Relaxed structures: P4/mmm Sr2Nb5O9(001) on Pbcn AlTaO4(010)

5 cells of Sr2Nb5O9(001) on 4 of AlTaO4(010), with [2-10] along [100]; the film is strained by +2.6% and −3.6% in the plane and +0.5% along its normal. The learned potential PET-MAD placed the film on the substrate, for up to three pairs of terminations. DFT then relaxed up to 6 Å on each side of the interface, with the rest of the substrate held and the rest of the film rigid, and the same atoms of each slab alone.

The interface (32 Al, 25 Nb, 173 O, 10 Sr and 32 Ta atoms), relaxed in r2SCAN+rVV10:
272
Lattice="8.925 0 0 0 9.4976 0 0 0 48" pbc="T T F"
O 3.284 2.503 7.231
O 7.746 2.503 7.231
O 1.181 4.622 7.23
O 5.643 4.622 7.23
O 3.284 7.251 7.231
O 7.746 7.251 7.231
O 1.181 9.371 7.23
O 5.643 9.371 7.23
Al 0 1.188 7.592
Al 4.463 1.188 7.592
Al 0 5.936 7.592
Al 4.463 5.936 7.592
Ta 2.231 3.562 8.413
Ta 6.694 3.562 8.413
Ta 2.231 8.311 8.413
Ta 6.694 8.311 8.413
O 3.498 0.291 8.773
O 7.96 0.291 8.773
O 0.965 2.085 8.772
O 5.427 2.085 8.772
O 3.498 5.04 8.773
O 7.96 5.04 8.773
O 0.965 6.834 8.772
O 5.427 6.834 8.772
O 3.224 2.721 10.151
O 7.686 2.721 10.151
O 1.238 4.404 10.151
O 5.701 4.404 10.151
O 3.224 7.47 10.151
O 7.686 7.47 10.151
O 1.238 9.152 10.151
O 5.701 9.152 10.151
Ta 4.462 1.187 10.452
Ta 8.924 1.187 10.452
Ta 4.462 5.936 10.452
Ta 8.924 5.936 10.452
Al 2.231 3.561 11.519
Al 6.693 3.561 11.519
Al 2.231 8.31 11.519
Al 6.693 8.31 11.519
O 3.275 0.355 11.659
O 7.737 0.355 11.659
O 1.19 2.018 11.657
O 5.652 2.018 11.657
O 3.275 5.104 11.659
O 7.737 5.104 11.659
O 1.19 6.766 11.657
O 5.652 6.766 11.657
O 3.27 2.737 12.936
O 7.732 2.737 12.936
O 1.193 4.386 12.936
O 5.655 4.386 12.936
O 3.27 7.486 12.936
O 7.732 7.486 12.936
O 1.193 9.134 12.936
O 5.655 9.134 12.936
Al 2.231 1.187 13.024
Al 6.694 1.187 13.024
Al 2.231 5.936 13.024
Al 6.694 5.936 13.024
Ta 0 3.562 14.188
Ta 4.463 3.562 14.188
Ta 0 8.31 14.188
Ta 4.463 8.31 14.188
O 3.242 0.387 14.401
O 7.704 0.387 14.401
O 1.221 1.987 14.401
O 5.683 1.987 14.401
O 3.242 5.136 14.401
O 7.704 5.136 14.401
O 1.221 6.736 14.401
O 5.683 6.736 14.401
O 3.452 2.762 15.815
O 7.915 2.762 15.815
O 1.01 4.362 15.815
O 5.473 4.362 15.815
O 3.452 7.51 15.815
O 7.915 7.51 15.815
O 1.01 9.11 15.815
O 5.473 9.11 15.815
Ta 2.231 1.187 16.029
Ta 6.694 1.187 16.029
Ta 2.231 5.936 16.029
Ta 6.694 5.936 16.029
Al 0 3.562 17.193
Al 4.463 3.562 17.193
Al 0 8.31 17.193
Al 4.463 8.31 17.193
O 3.424 0.363 17.28
O 7.886 0.363 17.28
O 1.039 2.011 17.28
O 5.501 2.011 17.28
O 3.424 5.112 17.28
O 7.886 5.112 17.28
O 1.039 6.76 17.28
O 5.501 6.76 17.28
O 3.424 2.737 18.566
O 7.886 2.737 18.566
O 1.039 4.386 18.566
O 5.501 4.386 18.566
O 3.424 7.486 18.566
O 7.886 7.486 18.566
O 1.039 9.134 18.566
O 5.501 9.134 18.566
Al 0 1.187 18.653
Al 4.463 1.187 18.653
Al 0 5.936 18.653
Al 4.463 5.936 18.653
Ta 2.231 3.562 19.817
Ta 6.694 3.562 19.817
Ta 2.231 8.31 19.817
Ta 6.694 8.31 19.817
O 3.452 0.387 20.031
O 7.915 0.387 20.031
O 1.01 1.987 20.031
O 5.473 1.987 20.031
O 3.452 5.136 20.031
O 7.915 5.136 20.031
O 1.01 6.736 20.031
O 5.473 6.736 20.031
O 3.242 2.762 21.444
O 7.704 2.762 21.444
O 1.221 4.362 21.444
O 5.683 4.362 21.444
O 3.242 7.51 21.444
O 7.704 7.51 21.444
O 1.221 9.11 21.444
O 5.683 9.11 21.444
Ta 0 1.187 21.658
Ta 4.463 1.187 21.658
Ta 0 5.936 21.658
Ta 4.463 5.936 21.658
Al 2.231 3.562 22.822
Al 6.694 3.562 22.822
Al 2.231 8.31 22.822
Al 6.694 8.31 22.822
O 3.27 0.363 22.91
O 7.732 0.363 22.91
O 1.193 2.011 22.91
O 5.655 2.011 22.91
O 3.27 5.112 22.91
O 7.732 5.112 22.91
O 1.193 6.76 22.91
O 5.655 6.76 22.91
O 3.295 2.764 24.222
O 7.744 2.751 24.231
O 1.166 4.366 24.221
O 5.636 4.369 24.232
O 3.253 7.466 24.166
O 7.708 7.45 24.158
O 1.209 9.161 24.152
O 5.674 9.164 24.168
Al 2.26 1.208 24.28
Al 6.698 1.218 24.328
Al 2.205 5.919 24.286
Al 6.679 5.906 24.325
Ta 4.493 8.273 25.337
Ta 8.89 8.358 25.31
Ta 0.009 3.551 25.503
Ta 4.442 3.585 25.511
O 3.303 0.386 25.606
O 1.158 6.744 25.614
O 7.719 0.377 25.66
O 1.282 2.012 25.678
O 3.171 5.122 25.697
O 5.656 6.74 25.661
O 5.744 2.047 25.764
O 7.633 5.073 25.751
O 7.89 7.425 26.966
O 3.446 7.484 26.999
O 1.011 9.139 26.963
O 5.488 9.184 27.002
O 8.069 2.599 27.204
O 3.542 2.74 27.202
O 0.91 4.404 27.192
O 5.305 4.521 27.21
Ta 2.324 1.14 27.275
Ta 2.118 6.014 27.291
Ta 6.686 1.227 27.433
Ta 6.687 5.897 27.428
Al 8.893 8.296 28.093
Al 4.474 8.331 28.16
O 3.4 0.178 28.548
Al 0.13 3.395 28.548
O 7.822 0.1 28.641
O 1.365 2.022 28.572
O 5.718 2.27 28.63
Al 4.332 3.746 28.564
O 7.649 4.827 28.593
O 3.06 5.092 28.588
O 1.05 6.995 28.597
O 5.567 7.01 28.64
O 0.193 3.333 30.351
O 4.334 3.86 30.378
Sr 3.312 1.364 30.708
Sr 1.386 5.634 30.71
O 5.663 0.207 30.808
Sr 6.739 3.546 30.784
O 7.688 6.676 30.792
O 2.702 8.105 30.76
Sr 8.286 9.136 31.033
Sr 5.094 7.252 31.057
O 1.377 0.661 32.351
O 7.626 1.663 32.383
O 2.296 3.459 32.391
Nb 0.495 2.63 32.517
O 5.882 5.292 32.525
Nb 4.072 4.332 32.574
O 3.213 6.209 32.587
O 0.547 7.315 32.639
Nb 2.291 8.282 32.59
Nb 5.829 0.647 32.667
O 4.95 2.465 32.651
O 8.582 4.495 32.721
Nb 7.684 6.306 32.654
O 6.746 8.229 32.868
O 4.043 9.237 32.921
O 0.54 2.484 34.436
O 4.06 4.332 34.489
O 5.994 0.733 34.598
O 7.658 6.329 34.599
O 2.244 8.19 34.567
Sr 1.436 5.445 34.727
Sr 3.201 1.569 34.756
Sr 6.773 3.459 34.764
Sr 4.987 7.318 34.766
Sr 8.531 9.123 34.801
O 1.421 0.622 36.495
O 7.668 1.571 36.495
O 4.991 2.521 36.495
O 2.313 3.47 36.495
O 8.561 4.421 36.495
O 5.883 5.37 36.495
O 3.206 6.32 36.495
O 0.528 7.269 36.495
O 6.776 8.22 36.495
O 4.098 9.169 36.495
Nb 5.883 0.622 36.634
Nb 0.528 2.522 36.634
Nb 4.098 4.421 36.634
Nb 7.668 6.321 36.634
Nb 2.313 8.22 36.634
O 3.204 1.57 38.555
O 6.774 3.47 38.555
O 1.419 5.369 38.555
O 4.989 7.269 38.555
O 8.559 9.168 38.555
Nb 1.423 0.615 38.697
Nb 7.67 1.574 38.684
Nb 4.994 2.514 38.697
Nb 2.315 3.474 38.684
Nb 8.563 4.414 38.697
Nb 5.885 5.373 38.684
Nb 3.208 6.313 38.697
Nb 0.53 7.273 38.684
Nb 6.779 8.213 38.697
Nb 4.1 9.172 38.684
Nb 5.884 0.628 40.64
Nb 0.529 2.528 40.64
Nb 4.099 4.427 40.64
Nb 7.669 6.327 40.64
Nb 2.314 8.226 40.64
O 1.424 0.627 40.742
O 4.994 2.526 40.742
O 8.564 4.426 40.742
O 3.209 6.325 40.742
O 6.779 8.225 40.742
O 7.666 1.576 40.768
O 2.311 3.476 40.768
O 5.881 5.375 40.768
O 0.526 7.275 40.768
O 4.096 9.174 40.768

The strained slab of P4/mmm Sr2Nb5O9(001) alone (25 Nb, 45 O and 10 Sr atoms), relaxed in r2SCAN+rVV10:
80
Lattice="8.925 0 0 0 9.4976 0 0 0 24" pbc="T T F"
O 2.416 7.864 6.94
O 5.981 0.98 6.983
O 0.217 2.505 6.98
O 4.258 4.456 6.99
O 7.649 6.02 6.991
Sr 3.362 1.731 7.217
Sr 6.769 3.539 7.214
Sr 1.336 5.515 7.22
Sr 4.869 7.09 7.199
Sr 8.457 9.492 7.165
O 1.452 0.657 8.708
O 2.286 3.514 8.73
O 6.73 8.243 8.727
O 4.083 9.207 8.742
O 0.471 7.362 8.829
Nb 2.281 8.279 8.836
Nb 5.864 0.641 8.911
Nb 0.513 2.578 8.907
Nb 7.632 6.385 8.898
O 4.965 2.55 9.018
O 8.564 4.439 9.049
Nb 4.069 4.457 8.952
O 5.843 5.424 9.035
O 3.167 6.299 8.993
O 7.672 1.561 9.096
O 2.3 8.281 10.806
O 5.813 0.527 10.857
O 0.647 2.483 10.851
O 4.01 4.381 10.884
O 7.665 6.431 10.855
Sr 3.204 1.58 11.137
Sr 6.762 3.483 11.071
Sr 1.399 5.388 11.107
Sr 4.967 7.281 11.111
Sr 8.546 9.18 11.113
O 1.409 0.623 12.808
O 7.656 1.573 12.807
O 4.979 2.523 12.808
O 2.301 3.472 12.807
O 8.549 4.422 12.808
O 5.871 5.372 12.807
O 3.194 6.322 12.808
O 0.516 7.271 12.807
O 6.764 8.221 12.808
O 4.086 9.171 12.807
Nb 5.872 0.624 12.946
Nb 0.517 2.523 12.946
Nb 4.087 4.423 12.946
Nb 7.657 6.322 12.946
Nb 2.301 8.222 12.946
O 3.193 1.572 14.867
O 6.763 3.471 14.867
O 1.408 5.371 14.867
O 4.978 7.27 14.867
O 8.548 9.17 14.867
Nb 1.412 0.616 15.009
Nb 7.659 1.576 14.996
Nb 4.982 2.516 15.009
Nb 2.304 3.475 14.996
Nb 8.552 4.415 15.009
Nb 5.874 5.375 14.996
Nb 3.197 6.315 15.009
Nb 0.519 7.274 14.996
Nb 6.767 8.214 15.009
Nb 4.089 9.174 14.996
Nb 5.872 0.63 16.953
Nb 0.517 2.529 16.953
Nb 4.087 4.429 16.953
Nb 7.657 6.328 16.953
Nb 2.302 8.228 16.953
O 1.412 0.628 17.054
O 7.655 1.578 17.08
O 4.982 2.527 17.054
O 2.3 3.477 17.08
O 8.552 4.427 17.054
O 5.87 5.377 17.08
O 3.197 6.327 17.054
O 0.515 7.276 17.08
O 6.767 8.226 17.054
O 4.085 9.176 17.08

The interface (32 Al, 25 Nb, 173 O, 10 Sr and 32 Ta atoms), relaxed in r2SCAN+rVV10:
272
Lattice="8.925 0 0 0 9.4976 0 0 0 48" pbc="T T F"
O 3.284 2.503 7.183
O 7.746 2.503 7.183
O 1.181 4.622 7.182
O 5.643 4.622 7.182
O 3.284 7.251 7.183
O 7.746 7.251 7.183
O 1.181 9.371 7.182
O 5.643 9.371 7.182
Al 0 1.188 7.544
Al 4.463 1.188 7.544
Al 0 5.936 7.544
Al 4.463 5.936 7.544
Ta 2.231 3.562 8.364
Ta 6.694 3.562 8.364
Ta 2.231 8.311 8.364
Ta 6.694 8.311 8.364
O 3.498 0.291 8.724
O 7.96 0.291 8.724
O 0.965 2.085 8.723
O 5.427 2.085 8.723
O 3.498 5.04 8.724
O 7.96 5.04 8.724
O 0.965 6.834 8.723
O 5.427 6.834 8.723
O 3.224 2.721 10.102
O 7.686 2.721 10.102
O 1.238 4.404 10.103
O 5.701 4.404 10.103
O 3.224 7.47 10.102
O 7.686 7.47 10.102
O 1.238 9.152 10.103
O 5.701 9.152 10.103
Ta 4.462 1.187 10.404
Ta 8.924 1.187 10.404
Ta 4.462 5.936 10.404
Ta 8.924 5.936 10.404
Al 2.231 3.561 11.47
Al 6.693 3.561 11.47
Al 2.231 8.31 11.47
Al 6.693 8.31 11.47
O 3.275 0.355 11.61
O 7.737 0.355 11.61
O 1.19 2.018 11.609
O 5.652 2.018 11.609
O 3.275 5.104 11.61
O 7.737 5.104 11.61
O 1.19 6.766 11.609
O 5.652 6.766 11.609
O 3.27 2.737 12.888
O 7.732 2.737 12.888
O 1.193 4.386 12.888
O 5.655 4.386 12.888
O 3.27 7.486 12.888
O 7.732 7.486 12.888
O 1.193 9.134 12.888
O 5.655 9.134 12.888
Al 2.231 1.187 12.975
Al 6.694 1.187 12.975
Al 2.231 5.936 12.975
Al 6.694 5.936 12.975
Ta 0 3.562 14.139
Ta 4.463 3.562 14.139
Ta 0 8.31 14.139
Ta 4.463 8.31 14.139
O 3.242 0.387 14.353
O 7.704 0.387 14.353
O 1.221 1.987 14.353
O 5.683 1.987 14.353
O 3.242 5.136 14.353
O 7.704 5.136 14.353
O 1.221 6.736 14.353
O 5.683 6.736 14.353
O 3.452 2.762 15.767
O 7.915 2.762 15.767
O 1.01 4.362 15.767
O 5.473 4.362 15.767
O 3.452 7.51 15.767
O 7.915 7.51 15.767
O 1.01 9.11 15.767
O 5.473 9.11 15.767
Ta 2.231 1.187 15.98
Ta 6.694 1.187 15.98
Ta 2.231 5.936 15.98
Ta 6.694 5.936 15.98
Al 0 3.562 17.144
Al 4.463 3.562 17.144
Al 0 8.31 17.144
Al 4.463 8.31 17.144
O 3.424 0.363 17.232
O 7.886 0.363 17.232
O 1.039 2.011 17.232
O 5.501 2.011 17.232
O 3.424 5.112 17.232
O 7.886 5.112 17.232
O 1.039 6.76 17.232
O 5.501 6.76 17.232
O 3.424 2.737 18.517
O 7.886 2.737 18.517
O 1.039 4.386 18.517
O 5.501 4.386 18.517
O 3.424 7.486 18.517
O 7.886 7.486 18.517
O 1.039 9.134 18.517
O 5.501 9.134 18.517
Al 0 1.187 18.605
Al 4.463 1.187 18.605
Al 0 5.936 18.605
Al 4.463 5.936 18.605
Ta 2.231 3.562 19.769
Ta 6.694 3.562 19.769
Ta 2.231 8.31 19.769
Ta 6.694 8.31 19.769
O 3.452 0.387 19.983
O 7.915 0.387 19.983
O 1.01 1.987 19.983
O 5.473 1.987 19.983
O 3.452 5.136 19.983
O 7.915 5.136 19.983
O 1.01 6.736 19.983
O 5.473 6.736 19.983
O 3.242 2.762 21.396
O 7.704 2.762 21.396
O 1.221 4.362 21.396
O 5.683 4.362 21.396
O 3.242 7.51 21.396
O 7.704 7.51 21.396
O 1.221 9.11 21.396
O 5.683 9.11 21.396
Ta 0 1.187 21.61
Ta 4.463 1.187 21.61
Ta 0 5.936 21.61
Ta 4.463 5.936 21.61
Al 2.231 3.562 22.774
Al 6.694 3.562 22.774
Al 2.231 8.31 22.774
Al 6.694 8.31 22.774
O 3.27 0.363 22.861
O 7.732 0.363 22.861
O 1.193 2.011 22.861
O 5.655 2.011 22.861
O 3.27 5.112 22.861
O 7.732 5.112 22.861
O 1.193 6.76 22.861
O 5.655 6.76 22.861
O 7.735 2.734 24.121
O 1.199 4.391 24.132
O 3.275 7.473 24.126
O 5.656 9.136 24.131
Al 2.211 1.19 24.245
Al 6.704 1.184 24.243
O 3.279 2.74 24.163
O 5.655 4.391 24.172
O 7.736 7.492 24.179
O 1.183 9.12 24.163
Al 2.248 5.924 24.257
Al 6.688 5.948 24.274
Ta 8.877 3.622 25.34
Ta 4.417 8.365 25.341
Ta 4.485 3.519 25.408
Ta 0.052 8.252 25.434
O 3.209 0.372 25.601
O 7.708 0.363 25.604
O 1.214 2.022 25.593
O 5.705 2.007 25.599
O 3.258 5.1 25.622
O 7.68 5.131 25.645
O 1.247 6.722 25.623
O 5.704 6.773 25.666
O 7.938 2.737 26.983
O 0.98 4.411 26.995
O 3.485 7.439 26.974
O 5.377 9.221 26.993
O 3.564 2.666 27.089
O 7.978 7.433 27.109
O 0.941 9.158 27.083
O 5.433 4.445 27.152
Ta 6.798 1.083 27.261
Ta 2.109 1.291 27.281
Ta 2.312 5.845 27.326
Ta 6.589 6.058 27.346
Al 8.866 3.626 28.213
Al 4.299 8.455 28.193
O 3.168 0.301 28.445
Al 4.577 3.445 28.414
O 1.255 6.85 28.424
O 7.766 0.11 28.461
O 1.05 2.24 28.527
Al 0.053 8.224 28.472
O 5.84 2.149 28.567
O 3.23 4.721 28.628
O 7.824 5.075 28.551
O 5.535 7.068 28.567
O 0.182 8.081 30.402
O 4.737 3.322 30.451
O 5.652 0.263 30.691
Nb 1.303 0.536 30.714
O 8.353 1.415 30.747
Nb 6.464 2.122 30.693
O 1.109 4.993 30.652
Nb 8.226 5.844 30.679
Nb 4.827 7.844 30.743
O 2.197 2.324 30.824
O 7.414 4.016 30.79
Nb 2.946 4.291 30.767
O 3.829 6.101 30.785
O 6.586 6.92 30.819
O 2.966 8.857 30.791
Nb 0.281 7.981 32.534
Nb 4.756 3.187 32.681
Nb 5.646 0.361 32.767
Nb 8.333 1.281 32.764
Nb 2.059 2.229 32.836
Nb 7.417 4.143 32.819
Nb 1.14 5.119 32.759
O 5.619 5.088 32.848
Nb 3.824 6.041 32.835
O 2.033 7.008 32.817
Nb 6.54 6.98 32.841
Nb 2.925 8.912 32.792
O 7.428 8.884 32.822
O 3.864 1.299 32.857
O 0.281 3.2 32.874
Nb 1.153 0.32 34.786
Nb 6.518 2.243 34.784
Nb 2.957 4.147 34.785
Nb 8.319 6.064 34.785
O 0.274 7.944 34.844
Nb 4.742 7.946 34.791
O 5.633 0.349 34.94
O 8.301 1.29 34.944
O 4.738 3.192 34.866
O 1.173 5.103 34.917
O 2.063 2.238 34.989
O 7.42 4.146 34.978
O 3.845 6.041 34.979
O 6.529 7.003 34.984
O 2.947 8.886 34.966
Sr 3.851 1.281 36.669
Sr 0.281 3.18 36.669
Sr 5.636 5.08 36.669
Sr 2.066 6.98 36.669
Sr 7.421 8.879 36.669
O 1.158 0.356 36.885
O 6.513 2.256 36.885
O 2.943 4.155 36.885
O 8.298 6.055 36.885
O 4.728 7.954 36.885
Nb 1.163 0.344 38.843
O 5.628 0.346 38.847
O 8.299 1.293 38.846
O 2.058 2.245 38.847
Nb 6.518 2.243 38.843
O 4.729 3.193 38.846
Nb 2.949 4.143 38.843
O 7.413 4.145 38.847
O 1.159 5.092 38.846
O 3.844 6.044 38.847
Nb 8.303 6.042 38.843
O 6.514 6.992 38.846
O 0.274 7.944 38.847
Nb 4.734 7.942 38.843
O 2.944 8.891 38.846
Sr 3.847 1.282 40.484
Sr 0.277 3.182 40.484
Sr 5.632 5.081 40.484
Sr 2.062 6.981 40.484
Sr 7.417 8.88 40.484
O 1.156 0.368 40.801
O 6.511 2.267 40.801
O 2.941 4.167 40.801
O 8.296 6.066 40.801
O 4.726 7.966 40.801

The strained slab of P4/mmm Sr2Nb5O9(001) alone (25 Nb, 45 O and 10 Sr atoms), relaxed in r2SCAN+rVV10:
80
Lattice="8.925 0 0 0 9.4976 0 0 0 24" pbc="T T F"
O 5.663 0.288 6.981
O 8.341 1.238 6.965
O 2.093 2.188 6.981
O 4.771 3.137 6.965
O 7.449 4.087 6.981
O 1.201 5.037 6.965
O 3.878 5.987 6.981
O 6.556 6.937 6.965
O 0.308 7.886 6.981
O 2.986 8.836 6.965
Nb 1.201 0.288 7.065
Nb 6.556 2.188 7.065
Nb 2.986 4.088 7.066
Nb 8.341 5.987 7.065
Nb 4.771 7.886 7.065
Nb 5.663 0.286 9.021
Nb 8.343 1.236 9.03
Nb 2.093 2.187 9.022
Nb 4.772 3.136 9.03
Nb 7.448 4.086 9.021
Nb 1.203 5.035 9.03
Nb 3.877 5.984 9.021
Nb 6.558 6.935 9.03
Nb 0.308 7.885 9.021
Nb 2.987 8.835 9.03
O 3.879 1.238 9.129
O 0.308 3.137 9.129
O 5.664 5.037 9.129
O 2.094 6.936 9.129
O 7.449 8.835 9.129
Nb 1.2 0.29 11.066
Nb 6.555 2.189 11.066
Nb 2.985 4.089 11.066
Nb 8.34 5.988 11.066
Nb 4.77 7.888 11.066
O 5.665 0.289 11.213
O 8.34 1.239 11.198
O 2.095 2.188 11.213
O 4.77 3.138 11.198
O 7.449 4.088 11.213
O 1.2 5.038 11.198
O 3.88 5.987 11.212
O 6.555 6.937 11.198
O 0.309 7.887 11.213
O 2.985 8.837 11.198
Sr 3.885 1.225 12.936
Sr 0.315 3.124 12.936
Sr 5.67 5.024 12.936
Sr 2.1 6.923 12.936
Sr 7.455 8.823 12.936
O 1.192 0.3 13.151
O 6.548 2.199 13.151
O 2.978 4.099 13.151
O 8.332 5.998 13.151
O 4.763 7.898 13.151
Nb 1.198 0.287 15.109
O 5.663 0.289 15.113
O 8.334 1.237 15.112
O 2.093 2.189 15.113
Nb 6.553 2.187 15.109
O 4.764 3.136 15.112
Nb 2.983 4.086 15.109
O 7.448 4.088 15.113
O 1.194 5.036 15.112
O 3.878 5.988 15.113
Nb 8.338 5.986 15.109
O 6.549 6.936 15.112
O 0.308 7.887 15.113
Nb 4.768 7.885 15.109
O 2.979 8.835 15.112
Sr 3.881 1.226 16.75
Sr 0.311 3.125 16.75
Sr 5.666 5.025 16.75
Sr 2.096 6.924 16.75
Sr 7.451 8.824 16.75
O 1.191 0.312 17.067
O 6.546 2.211 17.067
O 2.976 4.111 17.067
O 8.331 6.01 17.067
O 4.761 7.91 17.067
